Relaxed structures: P63/mmc AlTi4N3(0001) on P63/mmc Ti2AlN(0001)

7 cells of AlTi4N3(0001) on 7 of Ti2AlN(0001), with [4-510] along [5-4-10]; the film is strained by −0.1% and −0.1% in the plane and +0.2% along its normal. The learned potential PET-MAD placed the film on the substrate, for up to three pairs of terminations. DFT then relaxed up to 6 Å on each side of the interface, with the rest of the substrate held and the rest of the film rigid, and the same atoms of each slab alone.

The interface (21 Al, 35 N and 56 Ti atoms), relaxed in r2SCAN+rVV10:
112
Lattice="-1.4876 7.7296 0 -5.9502 -5.1531 0 0 0 38.4" pbc="T T F"
Al -5.949 -3.438 7.606
Al -4.462 -0.862 7.606
Al -1.486 -0.862 7.606
Al -5.949 1.715 7.606
Al -2.974 1.715 7.606
Al -4.462 4.291 7.606
Al -1.486 4.291 7.606
Ti -5.95 -1.719 9.833
Ti -2.975 -1.719 9.833
Ti -4.463 0.858 9.833
Ti -1.488 0.858 9.833
Ti -5.951 3.434 9.833
Ti -2.975 3.434 9.833
Ti -1.488 6.011 9.833
N -4.464 -2.576 11.005
N -5.951 0.001 11.005
N -2.976 0.001 11.005
N -0.001 0.001 11.005
N -4.464 2.577 11.005
N -1.489 2.577 11.005
N -2.976 5.154 11.005
Ti -5.951 -3.435 12.166
Ti -4.464 -0.859 12.166
Ti -1.489 -0.859 12.166
Ti -5.951 1.718 12.166
Ti -2.976 1.718 12.166
Ti -4.464 4.294 12.166
Ti -1.488 4.294 12.166
Al -5.95 -1.718 14.372
Al -2.975 -1.718 14.372
Al -4.463 0.859 14.372
Al -1.488 0.859 14.372
Al -5.95 3.435 14.372
Al -2.975 3.435 14.372
Al -1.488 6.012 14.372
Ti -5.947 -3.454 16.605
Ti -4.453 -0.865 16.61
Ti -1.48 -0.872 16.607
Ti -5.941 1.71 16.605
Ti -2.966 1.711 16.606
Ti -4.448 4.281 16.604
Ti -1.471 4.277 16.603
N -4.441 -2.598 17.73
N -5.942 -0.023 17.77
N -2.996 -0.012 17.766
N -1.463 2.543 17.779
N -7.427 2.554 17.776
N -4.436 2.584 17.775
N -2.958 5.155 17.757
Ti -5.901 -1.775 18.924
Ti -2.97 -1.734 18.939
Ti -1.507 0.79 18.912
Ti -4.506 0.884 18.927
Ti -5.931 3.418 18.928
Ti -2.896 3.464 18.907
Ti -1.464 5.992 18.956
Ti -4.248 -2.799 21.387
Ti -6.623 -0.923 21.425
Ti -3.792 0.08 21.427
Ti -6.152 1.961 21.417
Ti -3.453 3.054 21.449
Ti -2.981 6.037 21.42
Ti -1.013 1.298 21.457
N -5.294 -4.156 22.572
N -4.896 -1.214 22.562
N -2.098 -0.093 22.562
N -4.459 1.7 22.57
N -1.715 2.853 22.557
N -4.042 4.675 22.563
N -1.283 5.792 22.589
Ti -5.948 -2.553 23.77
Ti -3.18 -1.461 23.766
Ti -0.423 -0.36 23.776
Ti -5.518 0.386 23.774
Ti -2.756 1.483 23.777
Ti -5.105 3.327 23.773
Ti -2.332 4.423 23.775
N -4.245 -2.81 25.033
N -6.585 -0.969 25.036
N -3.82 0.133 25.035
N -1.057 1.242 25.035
N -6.157 1.975 25.038
N -3.397 3.079 25.035
N -2.973 6.025 25.035
Ti -5.308 -4.16 26.279
Ti -4.883 -1.215 26.279
Ti -2.121 -0.111 26.279
Ti -4.458 1.729 26.279
Ti -1.696 2.833 26.279
Ti -4.033 4.674 26.279
Ti -1.271 5.778 26.279
N -5.944 -2.562 27.476
N -3.181 -1.458 27.476
N -0.419 -0.354 27.476
N -5.519 0.383 27.476
N -2.756 1.487 27.476
N -5.094 3.327 27.476
N -2.331 4.431 27.476
Ti -4.243 -2.808 28.63
Ti -6.58 -0.968 28.63
Ti -3.818 0.137 28.63
Ti -1.055 1.241 28.63
Ti -6.155 1.977 28.63
Ti -3.393 3.081 28.63
Ti -2.968 6.026 28.63
Al -5.299 -4.156 30.852
Al -4.874 -1.211 30.852
Al -2.111 -0.107 30.852
Al -4.449 1.733 30.852
Al -1.686 2.838 30.852
Al -4.024 4.678 30.852
Al -1.261 5.782 30.852

The slab of P63/mmc Ti2AlN(0001) alone (14 Al, 14 N and 28 Ti atoms), relaxed in r2SCAN+rVV10:
56
Lattice="-1.4876 7.7296 0 -5.9502 -5.1531 0 0 0 25.6" pbc="T T F"
Al -5.949 -3.438 7.154
Al -4.462 -0.862 7.154
Al -1.486 -0.862 7.154
Al -5.949 1.715 7.154
Al -2.974 1.715 7.154
Al -4.462 4.291 7.154
Al -1.486 4.291 7.154
Ti -5.95 -1.719 9.382
Ti -2.975 -1.719 9.382
Ti -4.463 0.858 9.382
Ti -1.488 0.858 9.382
Ti -5.951 3.434 9.382
Ti -2.975 3.434 9.382
Ti -1.488 6.011 9.382
N -4.464 -2.576 10.553
N -5.951 0.001 10.553
N -2.976 0.001 10.553
N -0.001 0.001 10.553
N -4.464 2.577 10.553
N -1.489 2.577 10.553
N -2.976 5.154 10.553
Ti -5.951 -3.435 11.715
Ti -4.464 -0.859 11.715
Ti -1.489 -0.859 11.715
Ti -5.951 1.718 11.715
Ti -2.976 1.718 11.715
Ti -4.464 4.294 11.715
Ti -1.488 4.294 11.715
Al -5.95 -1.718 13.921
Al -2.975 -1.718 13.921
Al -4.463 0.859 13.921
Al -1.488 0.859 13.921
Al -5.95 3.435 13.921
Al -2.975 3.435 13.921
Al -1.488 6.012 13.921
Ti -5.951 -3.436 16.165
Ti -4.463 -0.859 16.165
Ti -1.488 -0.859 16.165
Ti -5.951 1.717 16.165
Ti -2.976 1.717 16.165
Ti -4.463 4.294 16.165
Ti -1.488 4.294 16.165
N -4.463 -2.577 17.324
N -5.951 -0.001 17.324
N -2.976 -0.001 17.324
N -0.001 -0.001 17.324
N -4.463 2.576 17.324
N -1.488 2.576 17.324
N -2.976 5.152 17.324
Ti -5.951 -1.718 18.452
Ti -2.976 -1.718 18.452
Ti -4.463 0.858 18.452
Ti -1.488 0.858 18.452
Ti -5.951 3.435 18.452
Ti -2.976 3.435 18.452
Ti -1.488 6.011 18.452

The strained slab of P63/mmc AlTi4N3(0001) alone (7 Al, 21 N and 28 Ti atoms), relaxed in r2SCAN+rVV10:
56
Lattice="-1.4876 7.7296 0 -5.9502 -5.1531 0 0 0 23.04" pbc="T T F"
Ti -4.208 -2.856 6.833
Ti -6.546 -1.016 6.833
Ti -3.783 0.089 6.833
Ti -1.021 1.193 6.833
Ti -6.121 1.929 6.833
Ti -3.358 3.033 6.833
Ti -2.933 5.978 6.833
N -5.271 -4.205 7.945
N -4.846 -1.261 7.945
N -2.084 -0.156 7.945
N -4.421 1.684 7.945
N -1.659 2.788 7.945
N -3.996 4.629 7.945
N -1.234 5.733 7.945
Ti -5.909 -2.61 9.155
Ti -3.147 -1.506 9.155
Ti -5.484 0.335 9.155
Ti -2.721 1.439 9.155
Ti -5.059 3.279 9.155
Ti -2.296 4.383 9.155
Ti -1.871 7.328 9.155
N -4.209 -2.854 10.421
N -6.546 -1.014 10.421
N -3.784 0.09 10.421
N -1.021 1.194 10.421
N -6.121 1.931 10.421
N -3.359 3.035 10.421
N -2.934 5.979 10.421
Ti -5.272 -4.205 11.661
Ti -4.847 -1.26 11.661
Ti -2.084 -0.156 11.661
Ti -4.422 1.684 11.661
Ti -1.659 2.789 11.661
Ti -3.997 4.629 11.661
Ti -1.234 5.733 11.661
N -5.907 -2.607 12.858
N -3.145 -1.503 12.858
N -5.482 0.338 12.858
N -2.72 1.442 12.858
N -5.057 3.282 12.858
N -2.295 4.387 12.858
N -1.87 7.331 12.858
Ti -4.206 -2.853 14.012
Ti -6.544 -1.012 14.012
Ti -3.781 0.092 14.012
Ti -1.018 1.196 14.012
Ti -6.119 1.932 14.012
Ti -3.356 3.036 14.012
Ti -2.931 5.981 14.012
Al -5.262 -4.201 16.234
Al -4.837 -1.256 16.234
Al -2.075 -0.152 16.234
Al -4.412 1.689 16.234
Al -1.65 2.793 16.234
Al -3.987 4.633 16.234
Al -1.225 5.737 16.234

The interface (21 Al, 35 N and 56 Ti atoms), relaxed in r2SCAN+rVV10:
112
Lattice="-1.4876 7.7296 0 -5.9502 -5.1531 0 0 0 38.4" pbc="T T F"
Al -5.949 -3.438 7.692
Al -4.462 -0.862 7.692
Al -1.486 -0.862 7.692
Al -5.949 1.715 7.692
Al -2.974 1.715 7.692
Al -4.462 4.291 7.692
Al -1.486 4.291 7.692
Ti -5.95 -1.719 9.92
Ti -2.975 -1.719 9.92
Ti -4.463 0.858 9.92
Ti -1.488 0.858 9.92
Ti -5.951 3.434 9.92
Ti -2.975 3.434 9.92
Ti -1.488 6.011 9.92
N -4.464 -2.576 11.091
N -5.951 0.001 11.091
N -2.976 0.001 11.091
N -0.001 0.001 11.091
N -4.464 2.577 11.091
N -1.489 2.577 11.091
N -2.976 5.154 11.091
Ti -5.951 -3.435 12.253
Ti -4.464 -0.859 12.253
Ti -1.489 -0.859 12.253
Ti -5.951 1.718 12.253
Ti -2.976 1.718 12.253
Ti -4.464 4.294 12.253
Ti -1.488 4.294 12.253
Al -5.95 -1.718 14.459
Al -2.975 -1.718 14.459
Al -4.463 0.859 14.459
Al -1.488 0.859 14.459
Al -5.95 3.435 14.459
Al -2.975 3.435 14.459
Al -1.488 6.012 14.459
Ti -5.942 -3.451 16.7
Ti -4.463 -0.861 16.681
Ti -1.48 -0.847 16.7
Ti -5.967 1.716 16.701
Ti -2.971 1.711 16.683
Ti -4.469 4.292 16.684
Ti -1.485 4.298 16.684
N -4.457 2.559 17.825
N -1.476 2.589 17.825
N -2.993 5.156 17.825
N -4.438 -2.595 17.854
N -5.979 -0.014 17.855
N -2.973 0.03 17.855
N 0 0 17.918
Ti -5.901 -1.753 18.997
Ti -2.969 -1.657 18.998
Ti -4.518 0.834 18.997
Ti -1.494 0.937 19.047
Ti -5.877 3.403 19.047
Ti -2.975 3.436 18.961
Ti -1.554 5.969 19.047
Al -5.533 -3.565 21.327
Al -4.463 -0.862 21.295
Al -1.59 -0.438 21.328
Al -6.268 1.415 21.328
Al -3.625 1.911 21.265
Al -1.334 3.629 21.266
Al -3.974 4.754 21.265
Ti -5.55 -2.159 23.591
Ti -2.799 -1.158 23.591
Ti -5.041 0.725 23.591
Ti -2.267 1.827 23.55
Ti -4.718 3.618 23.551
Ti -1.942 4.845 23.551
Ti -1.489 7.724 23.621
N -3.841 -2.488 24.724
N -6.182 -0.59 24.724
N -3.368 0.488 24.724
N -0.62 1.598 24.747
N -5.741 2.307 24.747
N -2.976 3.431 24.678
N -2.567 6.387 24.747
Ti -4.883 -3.805 25.936
Ti -4.463 -0.864 25.937
Ti -1.706 0.242 25.935
Ti -6.8 0.97 25.936
Ti -4.031 2.083 25.926
Ti -1.281 3.188 25.925
Ti -3.613 5.018 25.926
N -5.526 -2.214 27.186
N -2.764 -1.11 27.186
N -5.101 0.731 27.186
N -2.339 1.835 27.186
N -4.676 3.675 27.186
N -1.914 4.78 27.186
N -1.488 7.724 27.186
Ti -3.83 -2.459 28.425
Ti -6.167 -0.619 28.425
Ti -3.405 0.486 28.425
Ti -0.642 1.59 28.425
Ti -5.742 2.326 28.425
Ti -2.979 3.43 28.425
Ti -2.555 6.375 28.425
N -4.892 -3.808 29.658
N -4.467 -0.864 29.658
N -1.705 0.241 29.658
N -6.805 0.977 29.658
N -4.042 2.081 29.658
N -1.28 3.185 29.658
N -3.617 5.026 29.658
Ti -5.531 -2.217 30.794
Ti -2.768 -1.113 30.794
Ti -5.106 0.728 30.794
Ti -2.343 1.832 30.794
Ti -4.681 3.672 30.794
Ti -1.918 4.777 30.794
Ti -1.493 7.721 30.794

The strained slab of P63/mmc AlTi4N3(0001) alone (7 Al, 21 N and 28 Ti atoms), relaxed in r2SCAN+rVV10:
56
Lattice="-1.4876 7.7296 0 -5.9502 -5.1531 0 0 0 23.04" pbc="T T F"
Al -4.884 -3.812 6.796
Al -4.459 -0.868 6.796
Al -1.697 0.237 6.795
Al -6.797 0.972 6.795
Al -4.035 2.077 6.796
Al -1.272 3.181 6.796
Al -3.609 5.022 6.796
Ti -5.522 -2.217 9.012
Ti -2.76 -1.113 9.012
Ti -5.097 0.728 9.012
Ti -2.334 1.832 9.012
Ti -7.435 2.568 9.012
Ti -4.672 3.672 9.012
Ti -1.909 4.777 9.012
N -3.823 -2.462 10.175
N -6.16 -0.622 10.175
N -3.398 0.483 10.175
N -0.635 1.587 10.176
N -5.735 2.323 10.175
N -2.973 3.427 10.175
N -2.548 6.372 10.175
Ti -4.886 -3.812 11.381
Ti -4.462 -0.867 11.381
Ti -1.699 0.237 11.381
Ti -6.799 0.973 11.382
Ti -4.037 2.078 11.381
Ti -1.274 3.182 11.382
Ti -3.611 5.022 11.382
N -5.523 -2.217 12.627
N -2.76 -1.112 12.627
N -5.098 0.728 12.627
N -2.336 1.832 12.627
N -4.673 3.673 12.627
N -1.911 4.777 12.627
N -1.485 7.721 12.627
Ti -3.827 -2.462 13.866
Ti -6.164 -0.621 13.866
Ti -3.401 0.483 13.866
Ti -0.639 1.587 13.866
Ti -5.739 2.323 13.866
Ti -2.977 3.428 13.866
Ti -2.552 6.372 13.866
N -4.889 -3.811 15.099
N -4.464 -0.866 15.099
N -1.702 0.238 15.099
N -6.802 0.974 15.099
N -4.039 2.078 15.099
N -1.277 3.182 15.099
N -3.614 5.023 15.099
Ti -5.528 -2.219 16.235
Ti -2.765 -1.115 16.235
Ti -5.103 0.725 16.235
Ti -2.34 1.829 16.235
Ti -4.678 3.67 16.235
Ti -1.915 4.774 16.235
Ti -1.49 7.719 16.235

The interface (21 Al, 35 N and 56 Ti atoms), relaxed in r2SCAN+rVV10:
112
Lattice="-1.4876 7.7296 0 -5.9502 -5.1531 0 0 0 36" pbc="T T F"
Ti -5.949 -3.439 6.504
Ti -4.462 -0.863 6.504
Ti -1.487 -0.863 6.504
Ti -5.949 1.714 6.504
Ti -2.974 1.714 6.504
Ti -4.462 4.29 6.504
Ti -1.487 4.29 6.504
N -4.463 -2.576 7.66
N -5.95 0.001 7.66
N -2.975 0.001 7.66
N 0 0.001 7.66
N -4.463 2.577 7.66
N -1.488 2.577 7.66
N -2.975 5.154 7.66
Ti -5.949 -1.719 8.814
Ti -2.974 -1.719 8.814
Ti -4.461 0.857 8.814
Ti -1.486 0.857 8.814
Ti -5.949 3.434 8.814
Ti -2.974 3.434 8.814
Ti -1.486 6.01 8.814
Al -5.95 -3.435 11.034
Al -4.463 -0.859 11.034
Al -1.488 -0.859 11.034
Al -5.95 1.718 11.034
Al -2.975 1.718 11.034
Al -4.463 4.294 11.034
Al -1.488 4.294 11.034
Ti -1.488 0.86 13.249
Ti -5.959 -1.703 13.268
Ti -2.98 -1.711 13.251
Ti -4.47 0.846 13.267
Ti -5.954 3.431 13.252
Ti -2.969 3.437 13.252
Ti -1.473 6.014 13.267
N -4.476 -2.59 14.396
N -2.979 -0.031 14.427
N -7.411 2.589 14.427
N -4.447 2.573 14.396
N -1.514 2.594 14.426
N -2.982 5.17 14.396
N -5.952 -0.001 14.489
Ti -4.464 4.292 15.531
Ti -6.002 -3.403 15.57
Ti -4.457 -0.939 15.619
Ti -1.434 -0.835 15.571
Ti -2.982 1.655 15.571
Ti -5.886 1.759 15.618
Ti -1.561 4.326 15.618
Al -4.614 -3.637 17.835
Al -2.337 -1.916 17.834
Al -3.471 2.978 17.835
Al -6.366 -1.593 17.896
Al -4.363 0.435 17.898
Al -1.491 0.86 17.867
Al -7.127 1.158 17.896
Ti -3.686 -1.83 20.129
Ti -5.501 2.886 20.131
Ti -2.728 4.108 20.13
Ti -6.354 -2.997 20.168
Ti -0.915 -0.729 20.167
Ti -5.954 0.003 20.195
Ti -3.158 1.157 20.168
N -4.468 4.297 21.244
N -5.724 -4.565 21.292
N -5.337 -1.6 21.315
N -2.588 -0.489 21.292
N -4.876 1.339 21.315
N -2.114 2.486 21.292
N -1.702 5.422 21.315
Ti -4.671 -3.192 22.497
Ti -4.249 -0.246 22.505
Ti -1.492 0.861 22.507
Ti -6.592 1.604 22.505
Ti -3.83 2.711 22.497
Ti -1.072 3.803 22.505
Ti -3.413 5.641 22.497
N -3.62 -1.838 23.762
N -0.86 -0.734 23.761
N -5.956 0.003 23.767
N -3.192 1.111 23.761
N -0.428 2.209 23.761
N -5.529 2.946 23.762
N -2.768 4.055 23.762
Ti -5.745 -4.536 25.011
Ti -5.32 -1.592 25.011
Ti -2.558 -0.487 25.011
Ti -4.895 1.353 25.011
Ti -2.133 2.457 25.011
Ti -4.47 4.298 25.011
Ti -1.708 5.402 25.011
N -4.679 -3.187 26.207
N -4.254 -0.242 26.207
N -1.492 0.862 26.207
N -6.592 1.598 26.207
N -3.829 2.703 26.207
N -1.067 3.807 26.207
N -3.404 5.647 26.207
Ti -3.616 -1.839 27.361
Ti -0.854 -0.734 27.361
Ti -5.954 0.002 27.361
Ti -3.192 1.106 27.361
Ti -0.429 2.21 27.361
Ti -5.529 2.946 27.361
Ti -2.767 4.051 27.361
Al -5.737 -4.542 29.583
Al -5.312 -1.598 29.583
Al -2.549 -0.493 29.583
Al -4.887 1.347 29.583
Al -2.124 2.451 29.583
Al -4.462 4.292 29.583
Al -1.699 5.396 29.583
